Relaxed surfaces of Ba2Zn2ClF7 (P21/m)

Miller indices refer to the conventional cell with roughly a = 7.7 Å, b = 5.8 Å, c = 8.9 Å, beta = 106.8°. A slab's termination, or an adsorbate's site, needn't be the most stable one. Unless it was free, the lattice is the bulk crystal's, which may come from another functional.

A (100) slab (8 Ba, 4 Cl, 28 F and 8 Zn atoms), relaxed in r2SCAN:
48
Lattice="5.7972 0 0 0 8.923 0 0 0 28.6078" pbc="T T F"
F 0.076 1.173 8.041
F 2.822 1.173 8.041
F 0.075 5.563 7.998
F 2.824 5.563 7.998
Ba 1.449 3.372 8.328
Ba 1.449 7.832 8.751
F 4.348 7.833 8.768
Zn 4.348 0.889 9.238
Zn 4.348 5.844 9.195
Cl 4.348 3.372 9.763
F 2.911 6.285 10.624
F 5.785 6.285 10.624
F 2.921 0.435 10.68
F 5.775 0.435 10.68
Cl 1.449 3.344 11.525
Zn 1.449 5.818 11.916
Zn 1.449 0.844 12
F 1.449 7.782 12.477
Ba 4.348 7.824 12.794
Ba 4.348 3.295 13.078
F 0.012 5.532 13.292
F 2.887 5.532 13.292
F 0.044 1.137 13.373
F 2.854 1.137 13.373
F 2.943 7.786 15.235
F 5.753 7.786 15.235
F 2.91 3.391 15.316
F 5.786 3.391 15.316
Ba 1.449 5.628 15.529
Ba 1.449 1.099 15.813
F 4.348 1.141 16.131
Zn 4.348 8.079 16.607
Zn 4.348 3.105 16.692
Cl 4.348 5.579 17.083
F 0.022 8.488 17.927
F 2.876 8.488 17.927
F 0.013 2.638 17.984
F 2.886 2.638 17.984
Cl 1.449 5.551 18.845
Zn 1.449 3.079 19.413
Zn 1.449 8.034 19.37
F 1.449 1.09 19.84
Ba 4.348 1.091 19.857
Ba 4.348 5.551 20.28
F 2.973 3.36 20.61
F 5.722 3.36 20.61
F 2.975 7.75 20.567
F 5.721 7.75 20.567

A (011) slab (12 Ba, 6 Cl, 42 F and 12 Zn atoms), relaxed in r2SCAN:
72
Lattice="7.6676 0 0 -2.5934 10.32 0 0 0 29.439" pbc="T T F"
F 4.23 1.354 6.923
F -0.172 2.289 7.257
Zn 5.842 1.641 7.795
Ba 2.141 1.987 8.293
Cl 1.748 7.792 8.429
F -0.84 9.704 8.523
F 6.342 0.267 9.074
F 4.997 2.71 9.225
F 2.653 4.366 9.196
F 5.635 5.689 9.248
Ba 4.837 8.218 9.24
Zn 0.641 9.198 9.796
Zn 4.403 4.411 10.13
F 2.824 0.712 10.525
F 0.748 2.637 10.581
Ba 0.366 5.373 10.562
F -0.591 7.938 10.707
Cl 3.374 6.342 11.361
F 1.874 9.208 11.399
F 5.97 4.144 11.475
Ba 5.928 1.378 11.555
F 3.668 3.128 11.57
F 4.633 9.24 11.614
Zn 2.086 2.067 11.976
Zn 3.143 8.349 12.688
F 0.637 1.19 12.968
F -0.622 6.272 13.007
F 3.282 1.01 13.265
Ba -0.824 8.967 13.251
Cl 1.609 4.186 13.411
F 1.66 7.6 13.835
Ba 4.875 4.93 13.865
F 4.504 7.585 13.944
F 3.077 10.005 13.865
F 5.73 2.409 14.001
Zn 0.606 6.028 14.579
Zn 4.468 1.035 14.86
F -0.656 4.655 15.438
F -2.023 9.798 15.495
Ba 0.199 2.134 15.574
F -0.596 7.378 15.574
F 0.821 9.783 15.604
Cl 3.465 2.877 16.028
F 1.792 6.053 16.174
Ba 3.305 8.416 16.188
F 5.696 0.792 16.432
F 4.437 5.874 16.471
Zn -0.663 9.034 16.751
Zn 2.989 4.996 17.463
F 5.516 8.144 17.825
F 1.406 3.935 17.869
Ba -0.854 5.685 17.884
F 6.772 2.919 17.964
F 0.606 8.175 18.04
Cl 1.7 0.721 18.078
F 3.072 9.446 18.732
Ba 4.709 1.691 18.877
F 4.326 4.427 18.858
F 2.25 6.351 18.914
Zn 0.671 2.653 19.309
Zn 1.839 8.185 19.643
F 7.106 1.375 20.191
F 2.422 2.698 20.243
F 0.077 4.353 20.214
Ba 5.311 9.165 20.199
F -1.268 6.797 20.365
F 3.321 7.679 20.916
Cl 0.733 9.592 21.01
Ba 2.933 5.076 21.146
Zn -0.768 5.423 21.644
F 5.246 4.774 22.182
F 0.844 5.709 22.516

A (210) slab (16 Ba, 8 Cl, 56 F and 16 Zn atoms), relaxed in r2SCAN with the first 38 atoms held:
96
Lattice="8.923 0 0 2.2285 13.7207 0 0 0 28.127" pbc="T T F"
F 7.761 13.166 11.825
Ba 1.103 4.465 12.038
Zn 3.061 11.261 12.141
Zn 8.046 11.211 12.22
Ba 5.629 4.326 12.258
Cl 5.585 7.614 12.483
F 2.649 9.326 12.463
Cl 5.566 11.005 12.544
F 8.503 9.294 12.564
Ba 3.294 0.573 12.769
Zn 3.105 7.409 12.808
Zn 8.091 7.359 12.886
Ba 7.82 0.433 12.989
F 3.39 5.454 13.202
F 1.132 1.987 13.325
F 7.791 5.434 13.298
F 1.152 7.087 13.316
F 5.533 1.908 13.384
F 2.649 11.798 14.027
F 8.503 11.72 14.1
F 3.39 7.889 14.743
F 7.771 2.711 14.811
F 1.132 4.363 14.829
F 7.791 7.81 14.802
F 5.533 4.344 14.925
Ba 10.026 9.364 15.138
Zn 0.832 2.439 15.24
Zn 5.818 2.389 15.319
Ba 5.629 9.225 15.358
F 0.42 0.504 15.563
Cl 3.338 2.184 15.644
Cl 5.585 12.513 15.583
F 6.274 0.472 15.664
Ba 3.294 5.471 15.869
Zn 3.105 12.307 15.907
Zn 8.091 12.258 15.986
Ba 7.82 5.332 16.089
F 3.39 10.352 16.302
F 8.401 1.411 8.033
F 5.609 11.837 8.549
F 1.152 6.704 8.619
F 10.012 11.693 8.624
F 7.785 8.197 8.744
F 3.341 8.311 8.681
Cl 5.388 2.616 9.037
Zn 8.167 6.349 9.124
Zn 3.086 6.418 9.137
Ba 3.204 13.219 9.092
Cl 5.483 6.128 9.224
Ba 7.907 13.107 9.167
F 8.292 4.457 9.3
F 2.736 4.533 9.536
Ba 5.557 9.446 9.532
Zn 8.124 2.464 9.599
Zn 3.211 2.627 9.796
Ba 10.046 9.293 9.896
F 3.321 0.63 10.027
F 1.248 2.3 10.023
F 3.373 10.78 10.231
F 7.76 10.713 10.293
F 7.744 0.554 10.38
F 8.526 6.775 11.032
F 2.575 6.945 10.98
F 7.793 2.98 11.51
F 3.407 2.987 11.743
F 10.007 11.535 11.71
F 3.367 13.19 11.748
F 5.516 6.811 16.384
F 7.785 10.329 16.379
F 10.067 11.983 16.417
F 1.13 6.818 16.617
F 6.348 2.852 17.147
F 9.32 3.023 17.095
F 10.102 9.244 17.747
F 3.392 12.805 17.834
F 7.779 12.738 17.896
F 7.675 7.497 18.104
F 5.602 9.168 18.1
Ba 7.8 0.504 18.231
Zn 5.712 7.17 18.331
Zn 9.723 7.333 18.528
Ba 3.366 0.351 18.595
F 6.187 5.265 18.591
F 9.554 5.341 18.827
Cl 3.44 3.669 18.903
Zn 0.756 3.448 19.003
Zn 5.837 3.38 18.99
Ba 7.947 10.3 19.035
Ba 3.245 10.411 18.96
Cl 3.535 7.182 19.09
F 5.583 1.487 19.446
F 1.138 1.601 19.383
F 7.771 3.093 19.508
F 10.063 11.825 19.503
F 5.542 11.681 19.578
F 9.445 8.387 20.094

A (001) slab (8 Ba, 4 Cl, 28 F and 8 Zn atoms), relaxed in r2SCAN:
48
Lattice="5.7972 0 0 0 7.6676 0 0 0 32.3452" pbc="T T F"
Cl 1.449 6.112 7.956
Ba 4.348 7.56 8.563
F 2.985 2.001 8.963
F 5.711 2.001 8.963
Zn 4.348 3.142 9.774
Zn 1.449 5.719 10.311
F 2.969 4.391 10.419
F 5.726 4.391 10.419
F 0.031 7.153 10.585
F 2.868 7.153 10.585
Ba 1.449 1.755 11.254
F 4.348 1.996 11.401
F 1.449 5.586 12.402
Ba 4.348 5.951 12.534
F 2.929 0.568 13.287
F 5.767 0.568 13.287
F 0.006 3.346 13.349
F 2.893 3.346 13.349
Zn 4.348 1.957 13.448
Zn 1.449 4.49 14.115
F 0.018 5.707 14.835
F 2.881 5.707 14.835
Ba 1.449 0.214 15.43
Cl 4.348 1.696 15.926
Cl 1.449 3.378 16.42
Ba 4.348 4.861 16.915
F 2.916 7.035 17.51
F 5.78 7.035 17.51
Zn 4.348 0.585 18.231
Zn 1.449 3.117 18.898
F 2.905 1.729 18.997
F 5.791 1.729 18.997
F 0.03 4.506 19.058
F 2.868 4.506 19.058
Ba 1.449 6.79 19.811
F 4.348 7.155 19.944
F 1.449 3.078 20.944
Ba 4.348 3.319 21.091
F 2.93 5.589 21.76
F 5.766 5.589 21.76
F 0.071 0.684 21.926
F 2.828 0.684 21.926
Zn 4.348 7.023 22.034
Zn 1.449 1.932 22.571
F 0.086 3.073 23.382
F 2.813 3.073 23.382
Ba 1.449 5.182 23.782
Cl 4.348 6.63 24.39
